Relaxed point defects in MgAl2SiC3 (P63mc)

Each is one defect in a periodic cell, named by the atoms that it adds and removes. Nearby atoms may have rearranged, and its site needn't be the most stable one. Unless it was free, the lattice is the bulk crystal's, which may come from another functional.

One C vacancy (Al36C53Mg18Si18, charge -4), loosely relaxed in r2SCAN:
125
Lattice="9.8442 0 0 4.9221 8.5253 0 0 0 16.5579" pbc="T T T"
Mg 9.852 0.049 0.113
Mg 8.214 2.852 0.111
Mg 11.479 2.853 0.114
Mg 6.607 5.683 0.116
Mg 9.846 5.671 0.103
Mg 13.086 5.678 0.118
Mg 8.195 8.491 0.245
Mg 11.494 8.487 0.244
Mg 4.92 2.878 0.27
C 8.201 4.735 1.334
C 11.487 4.736 1.338
C 9.845 1.892 1.382
C 3.271 1.91 1.687
C 6.573 1.911 1.691
C 4.921 4.725 1.703
C 6.581 7.571 1.667
C 9.844 7.551 1.681
C 13.106 7.573 1.678
Al 9.847 3.816 2.096
Al 4.925 6.637 2.128
Al 4.926 0.935 2.197
Al 1.559 1.006 2.173
Al 8.293 1.005 2.172
Al 3.161 3.864 2.197
Al 6.689 3.864 2.193
Al 8.231 6.487 2.203
Al 11.469 6.489 2.204
Al 3.278 1.916 3.935
Al 6.57 1.919 3.929
Al 4.924 4.734 3.917
Al 6.584 7.576 3.91
Al 13.111 7.577 3.907
C 9.851 3.826 3.984
Al 9.847 7.564 4.008
C 1.653 0.945 4.247
C 8.201 0.947 4.247
C 4.929 0.961 4.27
C 3.27 3.811 4.289
C 6.585 3.812 4.287
C 4.928 6.646 4.265
C 8.206 6.611 4.288
C 11.494 6.612 4.288
Al 9.846 2.016 4.399
Al 8.333 4.663 4.623
Al 11.361 4.668 4.626
Si 1.75 0.917 6.13
Si 8.086 0.919 6.126
Si 4.921 0.964 6.133
Si 4.927 6.67 6.111
Si 3.355 3.846 6.156
Si 6.494 3.852 6.154
Si 8.139 6.674 6.162
Si 11.55 6.677 6.161
C 7.961 4.884 6.748
C 3.35 1.892 6.78
C 6.483 1.901 6.78
C 4.922 4.746 6.778
C 11.725 4.879 6.752
C 6.576 7.613 6.766
C 9.84 7.596 6.754
C 13.1 7.62 6.767
Si 9.833 2.138 6.862
Mg 9.842 5.119 7.902
Mg 6.566 5.741 8.345
Mg 13.125 5.74 8.347
Mg 4.92 8.515 8.341
Mg 4.923 2.836 8.397
Mg 1.819 2.888 8.401
Mg 8.02 2.88 8.407
Mg 8.214 8.506 8.413
Mg 11.472 8.505 8.413
C 4.927 6.656 9.825
C 4.927 0.938 9.923
C 8.197 0.975 9.948
C 3.292 3.801 9.926
C 6.56 3.801 9.926
C 9.849 3.845 9.919
C 1.654 0.973 9.953
C 8.157 6.675 9.954
C 11.538 6.676 9.957
Al 9.844 1.941 10.341
Al 9.844 7.525 10.349
Al 3.297 1.895 10.431
Al 6.547 1.895 10.433
Al 4.922 4.786 10.403
Al 8.215 4.785 10.382
Al 11.474 4.787 10.382
Al 6.518 7.599 10.423
Al 13.171 7.599 10.422
Al 4.923 0.932 12.207
Al 1.635 0.984 12.198
Al 8.213 0.984 12.201
Al 3.282 3.807 12.213
Al 6.566 3.804 12.214
Al 9.846 3.832 12.236
Al 8.193 6.667 12.187
Al 11.499 6.667 12.186
Al 4.924 6.652 12.378
C 3.291 1.905 12.521
C 6.549 1.903 12.521
C 9.842 1.928 12.506
C 4.922 4.751 12.511
C 8.187 4.769 12.508
C 11.499 4.769 12.51
C 6.554 7.612 12.53
C 9.844 7.577 12.524
C 13.131 7.612 12.529
Si 3.302 1.907 14.39
Si 6.551 1.905 14.39
Si 9.849 1.932 14.366
Si 4.929 4.721 14.387
Si 8.207 4.761 14.368
Si 11.492 4.761 14.369
Si 6.594 7.623 14.389
Si 9.849 7.603 14.386
Si 13.102 7.624 14.39
C 9.855 3.824 14.921
C 1.663 0.978 14.988
C 4.931 0.965 15.012
C 8.201 0.979 14.989
C 3.307 3.802 14.979
C 6.561 3.802 14.976
C 4.931 6.655 14.982
C 8.213 6.674 14.99
C 11.493 6.675 14.993

One C vacancy (Al36C53Mg18Si18, charge +2), loosely relaxed in r2SCAN:
125
Lattice="9.8442 0 0 4.9221 8.5253 0 0 0 16.5579" pbc="T T T"
Mg 1.785 2.923 0.036
Mg 8.064 2.922 0.031
Mg 4.923 8.364 0.031
Mg 3.268 0.008 0.131
Mg 6.579 0.01 0.124
Mg 4.925 2.859 0.106
Mg 3.299 5.676 0.106
Mg 6.55 5.675 0.106
Mg 9.844 5.667 0.131
C 3.254 1.91 1.614
C 6.589 1.91 1.612
C 4.924 4.737 1.625
C 8.211 4.707 1.631
C 11.483 4.703 1.621
C 6.543 7.598 1.631
C 9.841 7.576 1.628
C 13.151 7.593 1.619
Al 4.925 0.941 2.148
Al 8.205 6.632 2.143
Al 11.481 6.637 2.145
Al 1.633 0.956 2.204
Al 8.212 0.955 2.206
Al 3.297 3.797 2.164
Al 6.558 3.799 2.164
Al 9.846 3.773 2.203
Al 4.928 6.622 2.164
Al 3.288 1.901 4.01
Al 6.555 1.902 4.014
Al 4.923 4.737 4.003
Al 8.198 4.74 3.995
Al 11.493 4.738 3.997
Al 6.563 7.569 3.995
Al 9.842 7.576 3.965
Al 13.127 7.567 4.003
C 4.924 0.946 4.249
C 11.485 6.633 4.249
C 1.646 0.946 4.252
C 8.201 0.946 4.253
C 3.286 3.793 4.261
C 6.566 3.794 4.263
C 9.847 3.793 4.251
C 4.926 6.632 4.263
C 8.207 6.633 4.251
Al 9.844 1.893 4.405
Si 4.918 0.934 6.123
Si 3.281 3.79 6.126
Si 6.558 3.789 6.126
Si 9.839 3.842 6.149
Si 4.919 6.625 6.126
Si 8.208 6.632 6.122
Si 11.474 6.63 6.122
Si 1.683 0.912 6.15
Si 8.157 0.917 6.15
C 9.837 1.887 6.638
C 3.279 1.882 6.73
C 6.549 1.881 6.729
C 4.915 4.729 6.742
C 8.196 4.737 6.734
C 11.475 4.736 6.733
C 6.562 7.566 6.733
C 9.837 7.57 6.739
C 13.109 7.568 6.733
Mg 4.921 2.841 8.428
Mg 1.657 2.851 8.434
Mg 8.187 2.85 8.434
Mg 3.281 5.682 8.429
Mg 6.562 5.682 8.431
Mg 9.843 5.696 8.438
Mg 4.921 8.505 8.435
Mg 8.214 8.516 8.438
Mg 11.472 8.516 8.439
C 1.642 0.949 9.894
C 4.923 0.947 9.908
C 8.207 0.949 9.894
C 3.283 3.79 9.905
C 6.565 3.789 9.905
C 9.846 3.789 9.894
C 4.924 6.633 9.906
C 8.207 6.633 9.908
C 11.485 6.632 9.909
Al 3.279 1.891 10.426
Al 6.561 1.891 10.425
Al 9.843 1.893 10.42
Al 4.92 4.734 10.425
Al 8.203 4.735 10.426
Al 11.482 4.734 10.426
Al 6.563 7.576 10.426
Al 9.842 7.576 10.434
Al 13.122 7.577 10.426
Al 1.637 0.949 12.248
Al 4.922 0.945 12.247
Al 8.207 0.949 12.247
Al 3.279 3.787 12.248
Al 6.564 3.788 12.245
Al 9.844 3.784 12.248
Al 4.922 6.631 12.244
Al 8.205 6.631 12.247
Al 11.483 6.631 12.246
C 3.276 1.889 12.535
C 6.561 1.89 12.534
C 9.841 1.891 12.54
C 4.919 4.733 12.533
C 8.203 4.733 12.535
C 11.479 4.733 12.535
C 6.561 7.577 12.534
C 9.841 7.575 12.54
C 13.122 7.577 12.534
Si 3.293 1.888 14.391
Si 6.555 1.889 14.389
Si 9.845 1.895 14.408
Si 4.924 4.736 14.389
Si 8.207 4.749 14.39
Si 11.485 4.749 14.391
Si 6.574 7.575 14.389
Si 9.845 7.578 14.403
Si 13.118 7.575 14.389
C 1.639 0.957 15.043
C 4.929 0.953 15.026
C 8.215 0.956 15.04
C 3.291 3.797 15.022
C 6.565 3.798 15.021
C 9.85 3.784 15.044
C 4.929 6.628 15.021
C 8.206 6.635 15.028
C 11.494 6.636 15.026

One C vacancy (Al36C53Mg18Si18, charge -2), loosely relaxed in r2SCAN:
125
Lattice="9.8442 0 0 4.9221 8.5253 0 0 0 16.5579" pbc="T T T"
Mg 4.933 2.845 0.169
Mg 8.207 2.836 0.173
Mg 11.476 2.836 0.184
Mg 3.289 5.691 0.164
Mg 6.562 5.685 0.169
Mg 9.844 5.69 0.18
Mg 4.922 8.523 0.166
Mg 8.208 8.512 0.176
Mg 11.49 8.522 0.158
C 13.128 7.58 1.541
C 3.278 1.889 1.611
C 6.57 1.892 1.581
C 8.204 4.733 1.551
C 11.478 4.734 1.613
C 6.562 7.574 1.563
C 9.841 1.889 1.708
C 4.926 4.738 1.705
C 9.843 7.571 1.694
Al 1.667 0.911 2.198
Al 8.174 0.914 2.201
Al 4.938 0.983 2.178
Al 3.256 3.776 2.179
Al 6.616 3.773 2.19
Al 9.825 3.828 2.201
Al 8.163 6.6 2.194
Al 11.539 6.628 2.185
Al 4.92 6.69 2.192
Al 9.848 1.893 3.945
Al 4.926 4.738 3.904
Al 9.845 7.576 3.905
Al 3.276 1.889 4.11
Al 11.477 4.731 4.118
Al 6.571 1.889 4.191
Al 6.571 7.591 4.231
C 4.925 0.934 4.266
C 1.632 0.963 4.315
C 8.227 0.963 4.324
C 3.297 3.798 4.282
C 6.558 3.799 4.283
C 9.854 3.768 4.32
Al 8.22 4.731 4.259
C 4.93 6.622 4.282
C 8.223 6.64 4.272
C 11.476 6.637 4.269
Al 13.125 7.588 4.283
Si 4.908 0.952 6.135
Si 3.314 3.804 6.147
Si 11.474 6.607 6.141
Si 6.518 3.806 6.153
Si 4.929 6.58 6.154
Si 8.201 6.626 6.15
Si 1.61 0.995 6.258
Si 8.223 0.978 6.269
Si 9.869 3.719 6.264
C 3.362 1.89 6.743
C 6.454 1.906 6.711
C 8.139 4.798 6.71
C 11.531 4.799 6.746
C 6.593 7.485 6.713
C 13.086 7.476 6.69
C 4.915 4.73 6.781
C 9.837 7.572 6.779
Mg 9.845 0.026 8.269
Mg 1.646 2.842 8.299
Mg 8.219 2.833 8.279
Mg 3.281 0.001 8.366
Mg 4.922 2.819 8.372
Mg 6.581 5.691 8.369
Mg 9.847 5.675 8.364
Mg 13.11 5.688 8.37
Mg 11.47 8.52 8.373
C 8.21 0.95 9.841
C 1.642 0.951 9.853
C 4.927 0.951 9.911
C 3.285 3.789 9.897
C 6.569 3.789 9.888
C 9.848 3.788 9.855
C 4.926 6.633 9.887
C 8.205 6.63 9.901
C 11.492 6.633 9.907
Al 3.268 1.893 10.39
Al 6.582 1.893 10.388
Al 9.841 1.891 10.377
Al 4.925 4.735 10.385
Al 8.21 4.722 10.386
Al 11.479 4.724 10.388
Al 6.554 7.589 10.382
Al 9.843 7.574 10.396
Al 13.136 7.592 10.384
Al 4.924 0.948 12.201
Al 3.285 3.789 12.208
Al 6.563 3.79 12.217
Al 4.924 6.629 12.215
Al 8.204 6.63 12.208
Al 11.488 6.63 12.204
Al 1.644 0.947 12.261
Al 8.205 0.946 12.281
Al 9.846 3.791 12.259
C 3.283 1.894 12.518
C 6.559 1.894 12.514
C 9.844 1.893 12.501
C 4.92 4.733 12.509
C 8.201 4.734 12.516
C 11.487 4.734 12.516
C 6.561 7.574 12.513
C 9.844 7.575 12.511
C 13.126 7.572 12.513
Si 3.288 1.899 14.393
Si 6.563 1.9 14.389
Si 9.852 1.9 14.382
Si 4.928 4.739 14.381
Si 8.203 4.741 14.392
Si 11.494 4.738 14.391
Si 6.569 7.573 14.388
Si 9.849 7.58 14.38
Si 13.13 7.574 14.388
C 4.932 0.949 15.004
C 1.644 0.957 14.988
C 8.22 0.959 14.979
C 3.299 3.8 15.007
C 6.563 3.798 14.999
C 9.856 3.789 14.988
C 4.932 6.628 14.997
C 8.219 6.641 14.995
C 11.489 6.637 15

One C vacancy (Al36C53Mg18Si18, charge -3, atomic moments summing to 0.5 μB), loosely relaxed in r2SCAN:
125
Lattice="9.8442 0 0 4.9221 8.5253 0 0 0 16.5579" pbc="T T T"
Mg 9.848 0.036 0.114
Mg 8.215 2.849 0.131
Mg 11.472 2.849 0.132
Mg 9.845 5.638 0.113
Mg 6.616 5.671 0.12
Mg 13.076 5.667 0.126
Mg 8.216 8.464 0.209
Mg 11.471 8.46 0.207
Mg 4.919 2.874 0.263
C 8.217 4.715 1.38
C 11.468 4.714 1.385
C 9.842 1.864 1.487
C 3.278 1.907 1.671
C 6.56 1.908 1.673
C 4.919 4.719 1.702
C 6.587 7.544 1.65
C 9.843 7.542 1.675
C 13.095 7.544 1.661
Al 1.612 0.958 2.144
Al 8.234 0.958 2.143
Al 4.924 6.628 2.121
Al 4.922 0.925 2.178
Al 9.844 3.802 2.151
Al 3.169 3.857 2.203
Al 6.677 3.857 2.198
Al 8.237 6.484 2.202
Al 11.458 6.483 2.204
Al 3.288 1.916 3.918
Al 6.554 1.919 3.911
Al 4.923 4.733 3.926
Al 6.589 7.549 3.907
Al 13.101 7.548 3.905
Al 9.844 7.563 4.011
Al 9.843 1.891 4.139
C 9.849 3.757 4.109
C 1.68 0.917 4.212
C 8.167 0.918 4.207
C 4.926 0.955 4.266
C 3.271 3.806 4.295
C 6.582 3.808 4.291
C 4.926 6.643 4.262
C 8.214 6.596 4.291
C 11.481 6.595 4.295
Al 8.316 4.66 4.65
Al 11.377 4.66 4.651
Si 1.766 0.944 6.084
Si 4.921 0.973 6.131
Si 8.072 0.957 6.073
Si 4.927 6.69 6.109
Si 3.361 3.852 6.167
Si 6.487 3.859 6.164
Si 8.135 6.691 6.166
Si 11.549 6.698 6.168
Si 9.837 2.257 6.714
C 3.351 1.905 6.77
C 6.484 1.913 6.767
C 4.922 4.762 6.778
C 7.964 4.899 6.76
C 11.719 4.893 6.772
C 9.841 7.602 6.759
C 6.56 7.653 6.761
C 13.123 7.665 6.762
Mg 9.842 5.286 8.004
Mg 3.287 0.003 8.411
Mg 6.564 0.005 8.412
Mg 4.924 2.842 8.412
Mg 1.781 2.916 8.403
Mg 8.059 2.911 8.408
Mg 6.554 5.74 8.356
Mg 13.136 5.738 8.359
Mg 4.927 8.52 8.361
C 4.928 6.657 9.814
C 4.928 0.95 9.92
C 1.649 0.979 9.924
C 8.204 0.98 9.92
C 3.292 3.809 9.928
C 6.563 3.808 9.926
C 9.849 3.848 9.917
C 8.165 6.678 9.943
C 11.536 6.678 9.948
Al 3.293 1.903 10.428
Al 6.554 1.903 10.43
Al 9.845 1.943 10.358
Al 4.924 4.793 10.411
Al 8.213 4.788 10.391
Al 11.477 4.789 10.391
Al 9.847 7.542 10.351
Al 6.518 7.599 10.421
Al 13.176 7.601 10.422
Al 4.925 0.94 12.211
Al 1.635 0.984 12.215
Al 8.215 0.985 12.219
Al 3.283 3.807 12.211
Al 6.568 3.806 12.215
Al 9.848 3.836 12.236
Al 8.199 6.668 12.19
Al 11.499 6.668 12.187
Al 4.925 6.652 12.407
C 3.289 1.906 12.525
C 6.555 1.906 12.525
C 9.844 1.931 12.508
C 4.922 4.75 12.516
C 8.19 4.77 12.514
C 11.499 4.77 12.516
C 6.559 7.613 12.527
C 9.846 7.582 12.522
C 13.13 7.614 12.528
Si 3.297 1.908 14.397
Si 6.556 1.906 14.397
Si 9.851 1.935 14.372
Si 4.93 4.722 14.391
Si 8.203 4.76 14.373
Si 11.496 4.757 14.375
Si 6.594 7.616 14.392
Si 9.851 7.6 14.383
Si 13.104 7.62 14.393
C 9.854 3.82 14.943
C 1.655 0.974 14.999
C 4.932 0.964 15.016
C 8.212 0.978 14.998
C 3.308 3.803 14.992
C 6.561 3.802 14.988
C 4.931 6.656 14.97
C 8.217 6.669 14.998
C 11.493 6.668 15.001

One C vacancy (Al36C53Mg18Si18, charge +1, atomic moments summing to 0.3 μB), relaxed in r2SCAN:
125
Lattice="9.8442 0 0 4.9221 8.5253 0 0 0 16.5579" pbc="T T T"
Mg 1.729 2.892 0.028
Mg 8.12 2.889 0.026
Mg 4.922 8.429 0.026
Mg 6.603 0.024 0.145
Mg 4.924 2.855 0.105
Mg 3.296 5.677 0.104
Mg 6.55 5.675 0.102
Mg 3.243 0.024 0.154
Mg 9.845 5.637 0.156
C 3.239 1.903 1.63
C 6.604 1.901 1.628
C 4.924 4.737 1.617
C 11.471 4.693 1.637
C 9.842 7.576 1.631
C 13.151 7.61 1.634
C 8.224 4.696 1.654
C 6.54 7.614 1.654
Al 8.207 6.633 2.147
Al 4.925 0.94 2.153
Al 1.554 1.002 2.214
Al 8.286 0.996 2.222
Al 9.848 3.681 2.209
Al 3.294 3.795 2.158
Al 6.56 3.793 2.159
Al 4.925 6.626 2.159
Al 11.48 6.637 2.151
Al 3.282 1.896 3.999
Al 6.56 1.897 4.007
Al 4.924 4.737 4.014
Al 8.204 4.735 3.971
Al 11.486 4.734 3.986
Al 6.563 7.577 3.974
Al 9.841 7.574 3.98
Al 13.126 7.573 3.997
C 1.658 0.939 4.288
C 4.923 0.948 4.256
C 8.188 0.937 4.29
Al 9.842 1.892 4.321
C 3.284 3.792 4.263
C 6.568 3.792 4.266
C 9.847 3.807 4.287
C 4.926 6.635 4.266
C 8.202 6.629 4.255
C 11.487 6.63 4.256
Si 4.918 0.938 6.129
Si 3.278 3.787 6.131
Si 6.561 3.79 6.132
Si 4.923 6.627 6.132
Si 8.199 6.626 6.126
Si 11.478 6.628 6.128
Si 1.676 0.917 6.157
Si 8.16 0.919 6.16
Si 9.839 3.833 6.156
C 9.833 1.885 6.674
C 4.913 4.728 6.742
C 9.834 7.568 6.742
C 3.282 1.886 6.752
C 6.546 1.888 6.753
C 8.192 4.735 6.758
C 11.481 4.736 6.754
C 6.559 7.563 6.759
C 13.115 7.561 6.755
Mg 1.651 2.848 8.424
Mg 4.922 2.839 8.422
Mg 8.191 2.848 8.426
Mg 6.564 5.684 8.423
Mg 9.841 5.692 8.434
Mg 13.123 5.684 8.422
Mg 4.921 8.51 8.427
Mg 8.21 8.517 8.434
Mg 11.475 8.518 8.434
C 4.925 0.946 9.91
C 8.207 0.95 9.892
C 1.641 0.95 9.892
C 3.282 3.79 9.906
C 6.565 3.79 9.907
C 9.846 3.788 9.892
C 4.925 6.632 9.907
C 8.206 6.633 9.911
C 11.485 6.634 9.91
Al 3.277 1.891 10.421
Al 6.564 1.891 10.422
Al 9.843 1.893 10.419
Al 4.92 4.734 10.419
Al 8.206 4.733 10.422
Al 11.48 4.733 10.421
Al 6.562 7.581 10.422
Al 9.842 7.576 10.427
Al 13.124 7.58 10.422
Al 4.922 0.944 12.237
Al 3.282 3.789 12.24
Al 6.562 3.789 12.238
Al 4.923 6.629 12.237
Al 8.206 6.632 12.235
Al 11.483 6.632 12.236
Al 1.64 0.948 12.254
Al 8.205 0.948 12.255
Al 9.844 3.788 12.255
C 3.281 1.892 12.525
C 6.558 1.892 12.524
C 9.842 1.892 12.533
C 4.919 4.733 12.532
C 8.199 4.735 12.524
C 11.483 4.735 12.524
C 6.561 7.573 12.524
C 9.841 7.575 12.541
C 13.123 7.573 12.524
Si 3.296 1.888 14.381
Si 6.553 1.887 14.381
Si 9.848 1.898 14.401
Si 4.925 4.739 14.387
Si 8.206 4.754 14.381
Si 11.487 4.753 14.381
Si 6.58 7.572 14.38
Si 9.847 7.581 14.408
Si 13.114 7.573 14.38
C 1.658 0.944 14.999
C 8.203 0.947 14.999
C 4.929 0.96 15.022
C 3.291 3.796 15.019
C 6.568 3.795 15.02
C 9.849 3.811 14.998
C 4.929 6.636 15.02
C 8.208 6.635 15.025
C 11.497 6.633 15.023

One C vacancy (Al36C53Mg18Si18, charge -1, atomic moments summing to 0.5 μB), relaxed in r2SCAN:
125
Lattice="9.8442 0 0 4.9221 8.5253 0 0 0 16.5579" pbc="T T T"
Mg 6.572 5.685 0.144
Mg 4.931 8.516 0.146
Mg 4.925 2.849 0.161
Mg 8.209 2.847 0.15
Mg 11.471 2.84 0.171
Mg 3.282 5.678 0.152
Mg 9.842 5.675 0.156
Mg 8.199 8.51 0.16
Mg 11.476 8.512 0.152
C 8.203 4.731 1.538
C 3.27 1.886 1.619
C 6.563 7.567 1.624
C 13.125 7.569 1.584
C 6.563 1.892 1.665
C 9.839 1.891 1.675
C 4.918 4.726 1.675
C 11.471 4.726 1.656
C 9.84 7.568 1.659
Al 1.649 0.933 2.178
Al 8.206 0.918 2.165
Al 4.907 0.953 2.164
Al 3.265 3.77 2.173
Al 6.606 3.809 2.17
Al 9.807 3.809 2.191
Al 4.917 6.647 2.167
Al 8.194 6.589 2.177
Al 11.506 6.629 2.17
Al 4.917 4.724 3.938
Al 9.844 7.576 3.949
Al 6.561 1.892 3.974
Al 9.846 1.89 3.991
Al 11.469 4.725 4.023
Al 6.566 7.573 4.048
Al 3.269 1.882 4.073
Al 13.127 7.568 4.122
Al 8.209 4.731 4.232
C 1.629 0.939 4.309
C 4.926 0.942 4.266
C 8.205 0.949 4.299
C 3.28 3.788 4.278
C 6.556 3.786 4.272
C 9.847 3.77 4.324
C 4.929 6.615 4.268
C 8.216 6.638 4.26
C 11.477 6.628 4.265
Si 4.918 0.949 6.13
Si 3.286 3.797 6.141
Si 6.521 3.792 6.138
Si 4.937 6.586 6.133
Si 8.184 6.636 6.136
Si 11.48 6.609 6.133
Si 1.625 0.878 6.23
Si 8.133 0.901 6.175
Si 9.821 3.798 6.265
C 8.128 4.813 6.703
C 6.591 7.47 6.743
C 13.099 7.508 6.718
C 3.333 1.885 6.757
C 6.501 1.895 6.766
C 4.905 4.72 6.762
C 11.519 4.796 6.774
C 9.839 7.574 6.764
Mg 11.482 2.845 8.321
Mg 8.206 2.871 8.315
Mg 4.945 8.501 8.314
Mg 3.298 0.001 8.395
Mg 6.552 0.004 8.404
Mg 4.924 2.828 8.395
Mg 6.584 5.695 8.375
Mg 9.857 5.705 8.394
Mg 13.114 5.69 8.388
C 8.221 0.958 9.799
C 1.648 0.954 9.88
C 4.937 0.958 9.931
C 3.293 3.796 9.908
C 6.574 3.797 9.899
C 9.852 3.798 9.893
C 4.929 6.639 9.895
C 8.214 6.64 9.908
C 11.499 6.644 9.925
Al 3.276 1.902 10.401
Al 6.602 1.896 10.4
Al 9.836 1.889 10.385
Al 4.93 4.742 10.398
Al 8.209 4.738 10.401
Al 11.491 4.734 10.4
Al 6.563 7.585 10.4
Al 9.848 7.581 10.419
Al 13.143 7.611 10.399
Al 1.649 0.954 12.243
Al 4.93 0.956 12.204
Al 3.29 3.794 12.22
Al 6.57 3.797 12.224
Al 9.854 3.796 12.23
Al 4.93 6.633 12.229
Al 8.212 6.636 12.237
Al 11.495 6.635 12.211
Al 8.213 0.954 12.354
C 3.287 1.898 12.532
C 6.565 1.901 12.524
C 9.853 1.901 12.518
C 4.926 4.738 12.526
C 8.209 4.738 12.527
C 11.492 4.739 12.527
C 6.565 7.582 12.522
C 9.852 7.584 12.528
C 13.132 7.578 12.526
Si 3.293 1.903 14.402
Si 6.558 1.909 14.398
Si 9.864 1.909 14.394
Si 4.93 4.74 14.393
Si 8.213 4.742 14.395
Si 11.496 4.741 14.395
Si 6.574 7.584 14.391
Si 9.854 7.587 14.392
Si 13.133 7.57 14.4
C 1.651 0.959 15.014
C 4.939 0.957 15.028
C 8.218 0.962 14.987
C 3.298 3.804 15.026
C 6.57 3.799 15.017
C 9.863 3.795 15.013
C 4.939 6.637 15.015
C 8.217 6.646 15.009
C 11.496 6.639 15.022

One Al vacancy (Al35C54Mg18Si18, charge -3), loosely relaxed in r2SCAN:
125
Lattice="9.8442 0 0 4.9221 8.5253 0 0 0 16.5579" pbc="T T T"
Mg 3.262 0.013 0.111
Mg 6.587 0.014 0.11
Mg 1.646 2.845 0.128
Mg 4.926 2.842 0.1
Mg 8.201 2.845 0.129
Mg 3.283 5.687 0.101
Mg 6.567 5.686 0.099
Mg 9.846 5.66 0.109
Mg 4.924 8.521 0.129
C 3.28 1.897 1.639
C 6.56 1.896 1.638
C 4.921 4.734 1.613
C 8.198 4.732 1.64
C 11.486 4.731 1.639
C 6.557 7.573 1.64
C 9.843 7.575 1.617
C 13.127 7.573 1.639
C 9.842 1.892 1.671
Al 4.924 0.951 2.143
Al 8.203 6.63 2.143
Al 11.49 6.629 2.143
Al 1.649 0.945 2.152
Al 8.199 0.945 2.153
Al 3.293 3.796 2.154
Al 6.556 3.795 2.155
Al 9.846 3.797 2.153
Al 4.924 6.621 2.155
Al 3.28 1.893 4.001
Al 6.564 1.893 4.002
Al 9.844 1.894 3.953
Al 4.923 4.735 4.044
Al 8.205 4.734 4.001
Al 11.483 4.734 4.001
Al 6.563 7.579 4.001
Al 9.844 7.577 3.967
Al 13.126 7.579 4.002
C 4.925 0.944 4.242
C 8.21 6.635 4.241
C 11.484 6.635 4.242
C 1.638 0.952 4.273
C 8.211 0.952 4.273
C 3.284 3.791 4.267
C 6.567 3.79 4.268
C 9.847 3.785 4.274
C 4.925 6.633 4.268
Si 4.922 0.94 6.116
Si 3.26 3.773 6.15
Si 8.204 6.628 6.115
Si 11.478 6.631 6.116
Si 1.634 0.947 6.157
Si 8.204 0.944 6.159
Si 6.578 3.775 6.151
Si 9.843 3.784 6.158
Si 4.922 6.652 6.152
C 3.287 1.875 6.716
C 6.544 1.879 6.716
C 4.912 4.729 6.743
C 8.196 4.744 6.717
C 11.479 4.745 6.717
C 6.572 7.563 6.716
C 9.835 7.57 6.713
C 13.104 7.561 6.716
C 9.836 1.889 6.79
Mg 3.27 0.007 8.449
Mg 6.577 0.008 8.45
Mg 4.925 2.836 8.417
Mg 6.572 5.689 8.416
Mg 9.845 5.671 8.447
Mg 13.122 5.689 8.42
Mg 9.847 0.235 8.733
Mg 8.406 2.728 8.731
Mg 11.298 2.734 8.714
C 1.74 0.895 9.895
C 4.925 0.944 9.875
C 8.112 0.894 9.897
C 3.286 3.792 9.926
C 6.568 3.792 9.929
C 9.849 3.903 9.895
C 4.928 6.636 9.93
C 8.212 6.636 9.871
C 11.482 6.636 9.874
Al 3.313 1.87 10.418
Al 6.532 1.871 10.418
Al 4.923 4.738 10.429
Al 8.211 4.775 10.417
Al 11.48 4.775 10.417
Al 6.602 7.565 10.418
Al 9.842 7.576 10.428
Al 13.089 7.562 10.417
Al 1.511 1.029 11.964
Al 8.336 1.026 11.968
Al 9.848 3.634 11.963
Al 3.27 3.783 12.229
Al 6.58 3.781 12.228
Al 4.924 6.651 12.228
Al 4.923 0.959 12.292
Al 8.196 6.625 12.296
Al 11.495 6.625 12.292
C 3.243 1.877 12.52
C 6.598 1.874 12.52
C 4.922 4.736 12.535
C 8.238 4.709 12.519
C 11.449 4.709 12.519
C 6.558 7.62 12.519
C 9.842 7.576 12.527
C 13.126 7.619 12.519
C 9.843 1.892 12.68
Si 3.248 1.884 14.374
Si 6.603 1.88 14.373
Si 9.849 1.896 14.443
Si 4.928 4.739 14.385
Si 8.241 4.713 14.372
Si 11.457 4.714 14.373
Si 6.559 7.624 14.373
Si 9.849 7.581 14.391
Si 13.133 7.624 14.372
C 4.93 0.954 14.996
C 3.283 3.794 15.019
C 6.581 3.79 15.021
C 4.929 6.647 15.021
C 8.211 6.639 14.999
C 11.495 6.638 14.996
C 1.664 0.946 15.118
C 8.198 0.947 15.115
C 9.852 3.811 15.116
